Relaxed structures: Zr4Ni7Ge6

One point defect at a time was put into Zr4Ni7Ge6: Zr-on-Ni antisite (4-fold site); Zr vacancy. The perfect cell has 34 atoms. Its lattice was held, and the atoms relaxed.

Zr4Ni7Ge6 (Im-3m), relaxed in r2SCAN+rVV10:
{"group": "Im-3m", "cell": {"a": 7.871}, "sites": [["Ge", "12e", 0, 0, 0.3174], ["Ni", "2a", 0, 0, 0], ["Ni", "12d", 0, 0.25, 0.5], ["Zr", "8c", 0.25, 0.25, 0.25]]}

A neutral Zr-on-Ni antisite (4-fold site) in Zr4Ni7Ge6 (Im-3m), 34-atom cell, relaxed in r2SCAN:
{"group": "P-4m2", "cell": {"a": 7.895, "c": 7.895}, "sites": [["Ge", "2g", 0, 0.5, 0.5729], ["Ge", "2g", 0, 0.5, 0.9296], ["Ge", "4j", 0, 0.1815, 0.2465], ["Ge", "4k", 0.3008, 0.5, 0.2365], ["Ni", "1a", 0, 0, 0], ["Ni", "1b", 0.5, 0.5, 0], ["Ni", "1d", 0, 0, 0.5], ["Ni", "2g", 0, 0.5, 0.241], ["Ni", "4j", 0, 0.2487, 0.7535], ["Ni", "4k", 0.2539, 0.5, 0.7545], ["Zr", "1c", 0.5, 0.5, 0.5], ["Zr", "4h", 0.2491, 0.2491, 0], ["Zr", "4i", 0.2426, 0.2426, 0.5]]}

A neutral Zr-on-Ni antisite (4-fold site) in Zr4Ni7Ge6 (Im-3m), 34-atom cell, relaxed in PBEsol:
{"group": "P-4m2", "cell": {"a": 7.849, "c": 7.849}, "sites": [["Ge", "2g", 0, 0.5, 0.5711], ["Ge", "2g", 0, 0.5, 0.9319], ["Ge", "4j", 0, 0.183, 0.247], ["Ge", "4k", 0.3007, 0.5, 0.2363], ["Ni", "1a", 0, 0, 0], ["Ni", "1b", 0.5, 0.5, 0], ["Ni", "1d", 0, 0, 0.5], ["Ni", "2g", 0, 0.5, 0.2439], ["Ni", "4j", 0, 0.2488, 0.7536], ["Ni", "4k", 0.2536, 0.5, 0.7549], ["Zr", "1c", 0.5, 0.5, 0.5], ["Zr", "4h", 0.249, 0.249, 0], ["Zr", "4i", 0.2434, 0.2434, 0.5]]}

A neutral Zr-on-Ni antisite (4-fold site) in Zr4Ni7Ge6 (Im-3m), 34-atom cell, relaxed in r2SCAN+rVV10:
{"group": "P-4m2", "cell": {"a": 7.871, "c": 7.871}, "sites": [["Ge", "2g", 0, 0.5, 0.5725], ["Ge", "2g", 0, 0.5, 0.9301], ["Ge", "4j", 0, 0.1818, 0.2466], ["Ge", "4k", 0.3007, 0.5, 0.2364], ["Ni", "1a", 0, 0, 0], ["Ni", "1b", 0.5, 0.5, 0], ["Ni", "1d", 0, 0, 0.5], ["Ni", "2g", 0, 0.5, 0.2416], ["Ni", "4j", 0, 0.2487, 0.7536], ["Ni", "4k", 0.2539, 0.5, 0.7547], ["Zr", "1c", 0.5, 0.5, 0.5], ["Zr", "4h", 0.249, 0.249, 0], ["Zr", "4i", 0.2428, 0.2428, 0.5]]}

A neutral Zr vacancy in Zr4Ni7Ge6 (Im-3m), 34-atom cell, relaxed in r2SCAN:
{"group": "R-3m", "cell": {"a": 11.165, "c": 13.675}, "sites": [["Ge", "18h", 0.1003, 0.2005, 0.64], ["Ge", "18h", 0.1069, 0.2138, 0.1406], ["Ni", "6c", 0, 0, 0.2447], ["Ni", "18f", 0, 0.2574, 0], ["Ni", "18g", 0, 0.2478, 0.5], ["Zr", "3a", 0, 0, 0], ["Zr", "9d", 0, 0.5, 0.5], ["Zr", "9e", 0, 0.5, 0]]}

A neutral Zr vacancy in Zr4Ni7Ge6 (Im-3m), 34-atom cell, relaxed in PBEsol:
{"group": "R-3m", "cell": {"a": 11.1, "c": 13.595}, "sites": [["Ge", "18h", 0.0994, 0.1988, 0.6406], ["Ge", "18h", 0.1066, 0.2132, 0.1409], ["Ni", "6c", 0, 0, 0.2433], ["Ni", "18f", 0, 0.2575, 0], ["Ni", "18g", 0, 0.2475, 0.5], ["Zr", "3a", 0, 0, 0], ["Zr", "9d", 0, 0.5, 0.5], ["Zr", "9e", 0, 0.5, 0]]}

A neutral Zr vacancy in Zr4Ni7Ge6 (Im-3m), 34-atom cell, relaxed in r2SCAN+rVV10:
{"group": "R-3m", "cell": {"a": 11.131, "c": 13.633}, "sites": [["Ge", "18h", 0.0999, 0.1998, 0.6401], ["Ge", "18h", 0.1069, 0.2138, 0.1406], ["Ni", "6c", 0, 0, 0.2443], ["Ni", "18f", 0, 0.2576, 0], ["Ni", "18g", 0, 0.2474, 0.5], ["Zr", "3a", 0, 0, 0], ["Zr", "9d", 0, 0.5, 0.5], ["Zr", "9e", 0, 0.5, 0]]}
